Relaxed crystal structures

ScPd6Bi (P4/mmm), relaxed in r2SCAN:
{"group": "P4/mmm", "cell": {"a": 4.031, "c": 8.086}, "sites": [["Sc", "1a", 0, 0, 0], ["Pd", "1c", 0.5, 0.5, 0], ["Pd", "1d", 0.5, 0.5, 0.5], ["Pd", "4i", 0, 0.5, 0.2409], ["Bi", "1b", 0, 0, 0.5]]}

Pd4AuBi (C2/m), relaxed in r2SCAN:
{"group": "C2/m", "cell": {"a": 4.943, "b": 8.676, "c": 4.912, "beta": 105.54}, "sites": [["Pd", "4g", 0, 0.3306, 0], ["Pd", "4h", 0, 0.1648, 0.5], ["Au", "2a", 0, 0, 0], ["Bi", "2d", 0, 0.5, 0.5]]}

Li3Pd4Bi (Pmma), relaxed in r2SCAN:
{"group": "Pmma", "cell": {"a": 9.042, "b": 5.806, "c": 4.654}, "sites": [["Li", "2a", 0, 0, 0], ["Li", "2e", 0.25, 0, 0.394], ["Li", "2f", 0.25, 0.5, 0.4189], ["Pd", "4h", 0, 0.2358, 0.5], ["Pd", "4k", 0.25, 0.2389, 0.8853], ["Bi", "2b", 0, 0.5, 0]]}

Li3Pd4Bi (I4/mmm), relaxed in r2SCAN:
{"group": "I4/mmm", "cell": {"a": 4.292, "c": 12.968}, "sites": [["Bi", "2a", 0, 0, 0], ["Li", "2b", 0, 0, 0.5], ["Li", "4e", 0, 0, 0.2533], ["Pd", "8g", 0, 0.5, 0.1378]]}

Zr3Pd4Bi4 (I-42m), relaxed in r2SCAN:
{"group": "I-42m", "cell": {"a": 6.483, "c": 12.716}, "sites": [["Zr", "2a", 0, 0, 0], ["Zr", "4d", 0, 0.5, 0.25], ["Pd", "8i", 0.234, 0.234, 0.1298], ["Bi", "4c", 0, 0.5, 0], ["Bi", "4e", 0, 0, 0.2675]]}

Zr3Pd4Bi4 (P-43m), relaxed in r2SCAN:
{"group": "P-43m", "cell": {"a": 6.444}, "sites": [["Zr", "3c", 0, 0.5, 0.5], ["Pd", "4e", 0.2579, 0.2579, 0.2579], ["Bi", "1b", 0.5, 0.5, 0.5], ["Bi", "3d", 0.5, 0, 0]]}

Pd4AuBi (P4/mmm), relaxed in r2SCAN:
{"group": "P4/mmm", "cell": {"a": 4.092, "c": 12.072}, "sites": [["Au", "1a", 0, 0, 0], ["Au", "1c", 0.5, 0.5, 0], ["Pd", "4i", 0, 0.5, 0.1634], ["Bi", "2g", 0, 0, 0.3237], ["Pd", "2h", 0.5, 0.5, 0.3357], ["Pd", "2e", 0, 0.5, 0.5]]}
